Relaxed structures: P63/mmc K3Sb(10-10) on I-42d CuInS2(101)

2 cells of K3Sb(10-10) on 4 of CuInS2(101), with [0001] along [010]; the film is strained by +2.8% and +2.7% in the plane and −1.3% along its normal. The learned potential PET-MAD placed the film on the substrate, for up to three pairs of terminations. DFT then relaxed up to 6 Å on each side of the interface, with the rest of the substrate held and the rest of the film rigid, and the same atoms of each slab alone.

The interface (40 Cu, 40 In, 60 K, 80 S and 20 Sb atoms), relaxed in r2SCAN+rVV10:
240
Lattice="-10.9942 0 0 0 -12.3887 0 0 0 64" pbc="T T F"
S -9.529 -10.331 6.776
S -4.032 -10.331 6.776
S -6.781 -4.136 6.776
S -1.284 -4.136 6.776
Cu -5.503 -11.726 7.412
Cu -0.006 -11.726 7.412
Cu -8.252 -5.532 7.412
Cu -2.755 -5.532 7.412
Cu -10.684 -8.969 8.063
Cu -5.187 -8.969 8.063
Cu -7.936 -2.775 8.063
Cu -2.439 -2.775 8.063
S -9.752 -6.821 8.243
S -4.255 -6.821 8.243
S -7.004 -0.626 8.243
S -1.507 -0.626 8.243
In -8.35 -10.948 8.823
In -2.852 -10.948 8.823
In -5.601 -4.754 8.823
In -0.104 -4.754 8.823
S -6.77 -9.151 9.607
S -1.273 -9.151 9.607
S -9.519 -2.957 9.607
S -4.022 -2.957 9.607
In -8.245 -7.235 10.192
In -2.747 -7.235 10.192
In -10.993 -1.04 10.192
In -5.496 -1.04 10.192
S -9.6 -11.53 10.931
S -4.103 -11.53 10.931
S -6.851 -5.336 10.931
S -1.354 -5.336 10.931
Cu -10.981 -9.76 11.414
Cu -5.484 -9.76 11.414
Cu -8.233 -3.566 11.414
Cu -2.736 -3.566 11.414
S -9.78 -7.903 12.025
S -4.282 -7.903 12.025
S -7.031 -1.709 12.025
S -1.534 -1.709 12.025
Cu -8.246 -12.244 12.641
Cu -2.748 -12.244 12.641
Cu -5.497 -6.05 12.641
Cu 0 -6.05 12.641
S -6.871 -10.461 13.114
S -1.374 -10.461 13.114
S -9.62 -4.267 13.114
S -4.123 -4.267 13.114
In -8.246 -8.537 13.873
In -2.748 -8.537 13.873
In -5.497 -2.343 13.873
In 0 -2.343 13.873
S -6.712 -6.684 14.489
S -1.215 -6.684 14.489
S -9.46 -0.489 14.489
S -3.963 -0.489 14.489
In -5.497 -11.024 15.104
In 0 -11.024 15.104
In -8.246 -4.83 15.104
In -2.748 -4.83 15.104
S -9.62 -9.1 15.863
S -4.123 -9.1 15.863
S -6.871 -2.906 15.863
S -1.374 -2.906 15.863
Cu -5.497 -7.317 16.336
Cu 0 -7.317 16.336
Cu -8.246 -1.123 16.336
Cu -2.748 -1.123 16.336
S -7.031 -11.658 16.952
S -1.534 -11.658 16.952
S -9.78 -5.464 16.952
S -4.282 -5.464 16.952
Cu -8.246 -9.805 17.567
Cu -2.748 -9.805 17.567
Cu -5.497 -3.61 17.567
Cu 0 -3.61 17.567
S -6.871 -8.022 18.04
S -1.374 -8.022 18.04
S -9.62 -1.828 18.04
S -4.123 -1.828 18.04
In -5.497 -12.292 18.799
In 0 -12.292 18.799
In -8.246 -6.098 18.799
In -2.748 -6.098 18.799
S -9.46 -10.439 19.415
S -3.963 -10.439 19.415
S -6.712 -4.244 19.415
S -1.215 -4.244 19.415
In -5.497 -8.585 20.031
In 0 -8.585 20.031
In -8.246 -2.391 20.031
In -2.748 -2.391 20.031
S -9.62 -6.661 20.789
S -4.123 -6.661 20.789
S -6.871 -0.467 20.789
S -1.374 -0.467 20.789
Cu -8.246 -11.073 21.262
Cu -2.748 -11.073 21.262
Cu -5.497 -4.878 21.262
Cu 0 -4.878 21.262
S -7.031 -9.219 21.878
S -1.534 -9.219 21.878
S -9.78 -3.025 21.878
S -4.282 -3.025 21.878
Cu -8.246 -7.366 22.494
Cu -2.748 -7.366 22.494
Cu -5.497 -1.171 22.494
Cu 0 -1.171 22.494
S -9.62 -11.777 22.966
S -4.123 -11.777 22.966
S -6.871 -5.583 22.966
S -1.374 -5.583 22.966
In -5.497 -9.853 23.725
In 0 -9.853 23.725
In -8.246 -3.659 23.725
In -2.748 -3.659 23.725
S -9.46 -8 24.341
S -3.963 -8 24.341
S -6.712 -1.805 24.341
S -1.215 -1.805 24.341
In -8.246 -12.341 24.957
In -2.748 -12.341 24.957
In -5.497 -6.146 24.957
In 0 -6.146 24.957
S -6.93 -10.379 25.676
S -1.335 -10.432 25.734
S -9.623 -4.203 25.706
S -4.147 -4.213 25.687
Cu -2.734 -8.624 26.215
Cu -5.54 -2.463 26.247
Cu -0.015 -2.436 26.209
Cu -8.318 -8.635 26.286
S -7.061 -6.765 26.794
S -1.519 -6.763 26.816
S -4.323 -0.574 26.76
S -9.839 -0.537 26.767
Cu -5.647 -11.205 27.379
Cu -2.758 -4.874 27.391
Cu -8.176 -4.827 27.396
Cu -10.958 -11.042 27.583
S -4.285 -9.373 27.78
S -1.384 -3.131 27.875
S -6.802 -3.127 28.033
S -9.507 -9.336 28.141
In -5.479 -7.309 28.633
In -10.753 -7.208 28.568
In -8.439 -1.362 28.632
In -2.858 -1.326 28.617
In -2.015 -9.574 28.687
S -6.89 -11.838 29.165
S -4.039 -5.416 29.199
S -9.502 -5.28 29.196
S -1.345 -11.823 29.341
In -0.556 -3.902 30.219
In -5.661 -3.789 30.27
In -8.192 -10.068 30.356
S -1.308 -7.992 30.395
S -9.736 -1.943 30.59
S -6.341 -8.297 30.682
S -4.132 -1.716 30.67
K -4.473 -10.839 30.844
K -8.715 -6.759 31.632
K -7.078 -0.99 31.83
K -3.379 -6.25 32.046
K -0.435 -0.119 32.221
Sb -6.518 -4.317 32.902
Sb -8.532 -10.447 33.129
K -9.941 -3.68 33.13
K -0.434 -8.781 33.192
K -3.73 -2.423 33.619
K -6.228 -7.819 33.859
Sb -3.069 -8.301 35.089
Sb -0.901 -1.932 35.333
K -8.469 -1.022 35.281
K -5.925 -10.634 36.128
K -1.376 -11.116 36.449
K -1.684 -5.121 36.403
K -6.591 -4.839 36.354
Sb -6.765 -8.006 38.308
Sb -6.765 -1.811 38.308
K -10.429 -8.008 38.352
K -3.103 -8 38.352
K -10.429 -1.814 38.352
K -3.103 -1.806 38.352
K -8.602 -11.102 40.061
K -4.931 -11.103 40.062
Sb -1.268 -11.1 40.106
K -8.602 -4.908 40.061
K -4.931 -4.909 40.062
Sb -1.268 -4.906 40.106
K -6.768 -8.007 41.772
K -1.274 -8.002 41.795
K -6.768 -1.813 41.772
K -1.274 -1.808 41.795
K -10.429 -11.105 43.507
Sb -6.765 -11.103 43.463
K -3.103 -11.097 43.507
K -10.429 -4.911 43.507
Sb -6.765 -4.909 43.463
K -3.103 -4.903 43.507
K -8.602 -8.005 45.216
K -4.931 -8.006 45.217
K -8.602 -1.811 45.216
K -4.931 -1.812 45.217
Sb -1.268 -8.003 45.261
Sb -1.268 -1.809 45.261
K -6.768 -11.104 46.927
K -6.768 -4.91 46.927
K -1.274 -11.1 46.95
K -1.274 -4.905 46.95
Sb -6.765 -8.006 48.618
Sb -6.765 -1.811 48.618
K -10.429 -8.008 48.662
K -3.103 -8 48.662
K -10.429 -1.814 48.662
K -3.103 -1.806 48.662
K -8.602 -11.102 50.371
K -4.931 -11.103 50.372
Sb -1.268 -11.1 50.416
K -8.602 -4.908 50.371
K -4.931 -4.909 50.372
Sb -1.268 -4.906 50.416
K -6.768 -8.009 52.143
K -1.272 -8.001 52.051
K -6.768 -1.815 52.143
K -1.272 -1.807 52.051
K -10.428 -11.098 53.789
K -3.1 -11.095 53.796
K -10.428 -4.904 53.789
K -3.1 -4.901 53.796
Sb -6.763 -11.102 53.956
Sb -6.763 -4.907 53.956
K -8.698 -8.001 55.527
K -4.824 -7.99 55.528
Sb -1.262 -7.987 55.504
K -8.698 -1.807 55.527
K -4.824 -1.796 55.528
Sb -1.262 -1.792 55.504
K -1.24 -11.082 57.266
K -1.24 -4.887 57.266

The strained slab of P63/mmc K3Sb(10-10) alone (60 K and 20 Sb atoms), relaxed in r2SCAN+rVV10:
80
Lattice="-10.9942 0 0 0 -12.3887 0 0 0 40.32" pbc="T T F"
K -6.906 -8.056 7.256
K -6.906 -1.862 7.256
K -10.489 -11.163 8.997
Sb -6.927 -11.156 9.018
K -3.368 -11.167 8.991
K -10.489 -4.968 8.997
Sb -6.927 -4.962 9.018
K -3.368 -4.973 8.991
Sb -1.433 -8.073 10.567
Sb -1.433 -1.879 10.567
K -8.763 -8.072 10.725
K -5.097 -8.072 10.734
K -8.763 -1.877 10.725
K -5.097 -1.877 10.734
K -1.441 -11.176 12.379
K -1.441 -4.981 12.379
K -6.94 -11.171 12.47
K -6.94 -4.977 12.47
Sb -6.932 -8.076 14.106
K -3.271 -8.07 14.15
Sb -6.932 -1.882 14.106
K -3.271 -1.876 14.15
K -10.596 -8.079 14.15
K -10.596 -1.884 14.15
K -8.769 -11.173 15.859
K -5.099 -11.174 15.861
Sb -1.436 -11.171 15.904
K -8.769 -4.978 15.859
K -5.099 -4.98 15.861
Sb -1.436 -4.977 15.904
K -6.935 -8.078 17.57
K -1.442 -8.073 17.594
K -6.935 -1.883 17.57
K -1.442 -1.879 17.594
K -10.596 -11.176 19.305
Sb -6.932 -11.173 19.261
K -3.271 -11.168 19.305
K -10.596 -4.981 19.305
Sb -6.932 -4.979 19.261
K -3.271 -4.973 19.305
K -8.769 -8.075 21.014
K -5.099 -8.077 21.015
K -8.769 -1.881 21.014
K -5.099 -1.882 21.015
Sb -1.436 -8.074 21.059
Sb -1.436 -1.879 21.059
K -6.935 -11.175 22.726
K -1.442 -11.17 22.749
K -6.935 -4.981 22.726
K -1.442 -4.976 22.749
Sb -6.932 -8.076 24.416
Sb -6.932 -1.882 24.416
K -10.596 -8.079 24.46
K -3.271 -8.07 24.46
K -10.596 -1.884 24.46
K -3.271 -1.876 24.46
K -8.769 -11.173 26.169
K -5.099 -11.174 26.171
Sb -1.436 -11.171 26.214
K -8.769 -4.978 26.169
K -5.099 -4.98 26.171
Sb -1.436 -4.977 26.214
K -1.439 -8.072 27.849
K -1.439 -1.877 27.849
K -6.935 -8.08 27.942
K -6.935 -1.886 27.942
K -10.595 -11.169 29.587
K -3.267 -11.166 29.594
K -10.595 -4.974 29.587
K -3.267 -4.971 29.594
Sb -6.93 -11.172 29.754
Sb -6.93 -4.978 29.754
K -8.865 -8.072 31.325
K -4.991 -8.061 31.326
Sb -1.43 -8.057 31.302
K -8.865 -1.877 31.325
K -4.991 -1.867 31.326
Sb -1.43 -1.863 31.302
K -1.407 -11.152 33.064
K -1.407 -4.958 33.064

The interface (40 Cu, 40 In, 60 K, 80 S and 20 Sb atoms), relaxed in r2SCAN+rVV10:
240
Lattice="-10.9942 0 0 0 -12.3887 0 0 0 64" pbc="T T F"
S -9.641 -6.723 6.725
S -4.144 -6.723 6.725
S -6.893 -0.528 6.725
S -1.396 -0.528 6.725
S -6.635 -9.101 7.925
S -1.138 -9.101 7.925
S -9.383 -2.906 7.925
S -3.886 -2.906 7.925
In -7.855 -11.172 8.009
In -2.358 -11.172 8.009
In -10.604 -4.978 8.009
In -5.107 -4.978 8.009
In -8.228 -7.369 8.59
In -2.731 -7.369 8.59
In -10.977 -1.175 8.59
In -5.48 -1.175 8.59
S -9.729 -11.562 9.507
S -4.232 -11.562 9.507
S -6.98 -5.368 9.507
S -1.483 -5.368 9.507
Cu -5.6 -9.716 9.865
Cu -0.102 -9.716 9.865
Cu -8.348 -3.522 9.865
Cu -2.851 -3.522 9.865
S -9.757 -7.928 10.509
S -4.26 -7.928 10.509
S -7.009 -1.733 10.509
S -1.512 -1.733 10.509
Cu -8.227 -12.274 11.111
Cu -2.73 -12.274 11.111
Cu -10.976 -6.079 11.111
Cu -5.479 -6.079 11.111
S -6.885 -10.466 11.621
S -1.388 -10.466 11.621
S -9.634 -4.272 11.621
S -4.137 -4.272 11.621
In -8.246 -8.537 12.369
In -2.748 -8.537 12.369
In -5.497 -2.343 12.369
In 0 -2.343 12.369
S -6.712 -6.684 12.985
S -1.215 -6.684 12.985
S -9.46 -0.489 12.985
S -3.963 -0.489 12.985
In -5.497 -11.024 13.6
In 0 -11.024 13.6
In -8.246 -4.83 13.6
In -2.748 -4.83 13.6
S -9.62 -9.1 14.359
S -4.123 -9.1 14.359
S -6.871 -2.906 14.359
S -1.374 -2.906 14.359
Cu -5.497 -7.317 14.832
Cu 0 -7.317 14.832
Cu -8.246 -1.123 14.832
Cu -2.748 -1.123 14.832
S -7.031 -11.658 15.448
S -1.534 -11.658 15.448
S -9.78 -5.464 15.448
S -4.282 -5.464 15.448
Cu -8.246 -9.805 16.063
Cu -2.748 -9.805 16.063
Cu -5.497 -3.61 16.063
Cu 0 -3.61 16.063
S -6.871 -8.022 16.536
S -1.374 -8.022 16.536
S -9.62 -1.828 16.536
S -4.123 -1.828 16.536
In -5.497 -12.292 17.295
In 0 -12.292 17.295
In -8.246 -6.098 17.295
In -2.748 -6.098 17.295
S -9.46 -10.439 17.911
S -3.963 -10.439 17.911
S -6.712 -4.244 17.911
S -1.215 -4.244 17.911
In -5.497 -8.585 18.527
In 0 -8.585 18.527
In -8.246 -2.391 18.527
In -2.748 -2.391 18.527
S -9.62 -6.661 19.285
S -4.123 -6.661 19.285
S -6.871 -0.467 19.285
S -1.374 -0.467 19.285
Cu -8.246 -11.073 19.758
Cu -2.748 -11.073 19.758
Cu -5.497 -4.878 19.758
Cu 0 -4.878 19.758
S -7.031 -9.219 20.374
S -1.534 -9.219 20.374
S -9.78 -3.025 20.374
S -4.282 -3.025 20.374
Cu -8.246 -7.366 20.99
Cu -2.748 -7.366 20.99
Cu -5.497 -1.171 20.99
Cu 0 -1.171 20.99
S -9.62 -11.777 21.462
S -4.123 -11.777 21.462
S -6.871 -5.583 21.462
S -1.374 -5.583 21.462
In -5.497 -9.853 22.221
In 0 -9.853 22.221
In -8.246 -3.659 22.221
In -2.748 -3.659 22.221
S -9.46 -8 22.837
S -3.963 -8 22.837
S -6.712 -1.805 22.837
S -1.215 -1.805 22.837
In -8.246 -12.341 23.453
In -2.748 -12.341 23.453
In -5.497 -6.146 23.453
In 0 -6.146 23.453
S -6.871 -10.416 24.212
S -1.374 -10.416 24.212
S -9.62 -4.222 24.212
S -4.123 -4.222 24.212
Cu -8.246 -8.633 24.684
Cu -2.748 -8.633 24.684
Cu -5.497 -2.439 24.684
Cu 0 -2.439 24.684
S -7.031 -6.78 25.3
S -1.534 -6.78 25.3
S -9.78 -0.586 25.3
S -4.282 -0.586 25.3
Cu -5.511 -11.12 25.937
Cu -0.009 -11.118 25.934
Cu -8.178 -4.881 25.865
Cu -2.761 -4.942 25.936
S -1.419 -3.115 26.33
S -9.587 -9.372 26.399
S -4.115 -9.343 26.403
S -6.794 -3.144 26.424
In -10.983 -7.463 27.137
In -5.521 -7.434 27.137
In -8.189 -1.215 27.072
In -2.786 -1.227 27.177
S -9.466 -5.508 27.655
S -6.753 -11.726 27.794
S -1.245 -11.739 27.798
S -4.009 -5.555 27.777
In -0.099 -3.729 28.317
In -2.783 -9.853 28.455
In -5.49 -3.667 28.526
In -8.483 -9.999 28.567
Cu -2.182 -5.944 28.952
S -7.157 -7.815 29.087
S -9.676 -1.727 29.074
Cu -5.101 -12.309 29.17
Cu -10.547 -12.012 29.242
S -1.313 -7.994 29.2
Cu -7.931 -5.593 29.222
S -3.951 -1.841 29.338
Cu -5.65 -9.101 29.81
Cu -8.14 -3.004 29.862
S -4.256 -10.59 30.337
S -1.22 -4.455 30.317
S -9.842 -10.418 30.606
S -6.722 -4.394 30.628
Cu -2.669 -2.825 30.974
Cu -0.628 -9.091 31.126
K -1.925 -12.103 31.499
K -3.62 -6.017 31.694
K -9.125 -7.329 32.082
K -10.077 -3.218 32.566
K -5.908 -1.849 32.703
K -5.479 -9.313 33.172
Sb -1.818 -8.74 33.267
Sb -2.502 -2.601 33.437
K -10.206 -11.095 33.861
Sb -7.84 -5.49 34.83
K -0.5 -5.793 34.916
K -3.54 -11.951 35.088
Sb -7.105 -11.727 35.055
K -4.311 -5.054 35.189
K -7.759 -8.599 36.493
K -7.678 -2.412 36.482
K -2.202 -8.707 36.631
K -1.641 -2.387 36.665
Sb -2.169 -11.735 38.322
Sb -2.169 -5.54 38.322
K -9.501 -11.729 38.366
K -5.833 -11.737 38.366
K -9.501 -5.534 38.366
K -5.833 -5.543 38.366
Sb -7.666 -8.635 40.12
K -4.006 -8.637 40.075
K -0.335 -8.638 40.077
Sb -7.666 -2.441 40.12
K -4.006 -2.442 40.075
K -0.335 -2.444 40.077
K -7.672 -11.731 41.81
K -2.171 -11.736 41.786
K -7.672 -5.537 41.81
K -2.171 -5.542 41.786
K -9.501 -8.632 43.521
K -5.833 -8.64 43.521
Sb -2.169 -8.637 43.477
K -9.501 -2.437 43.521
K -5.833 -2.445 43.521
Sb -2.169 -2.443 43.477
K -4.006 -11.734 45.23
K -0.335 -11.735 45.232
K -4.006 -5.54 45.23
K -0.335 -5.541 45.232
Sb -7.666 -11.732 45.275
Sb -7.666 -5.538 45.275
K -2.171 -8.639 46.942
K -2.171 -2.445 46.942
K -7.672 -8.634 46.965
K -7.672 -2.44 46.965
Sb -2.169 -11.735 48.632
Sb -2.169 -5.54 48.632
K -9.501 -11.729 48.676
K -5.833 -11.737 48.676
K -9.501 -5.534 48.676
K -5.833 -5.543 48.676
Sb -7.666 -8.635 50.43
K -4.006 -8.637 50.385
K -0.335 -8.638 50.387
Sb -7.666 -2.441 50.43
K -4.006 -2.442 50.385
K -0.335 -2.444 50.387
K -7.67 -11.73 52.066
K -7.67 -5.536 52.066
K -2.171 -11.738 52.158
K -2.171 -5.544 52.158
K -9.498 -8.63 53.81
K -5.832 -8.633 53.803
K -9.498 -2.435 53.81
K -5.832 -2.438 53.803
Sb -2.167 -8.636 53.97
Sb -2.167 -2.442 53.97
Sb -7.66 -11.716 55.518
K -4.102 -11.73 55.541
K -0.227 -11.719 55.542
Sb -7.66 -5.521 55.518
K -4.102 -5.535 55.541
K -0.227 -5.525 55.542
K -7.638 -8.616 57.28
K -7.638 -2.422 57.28
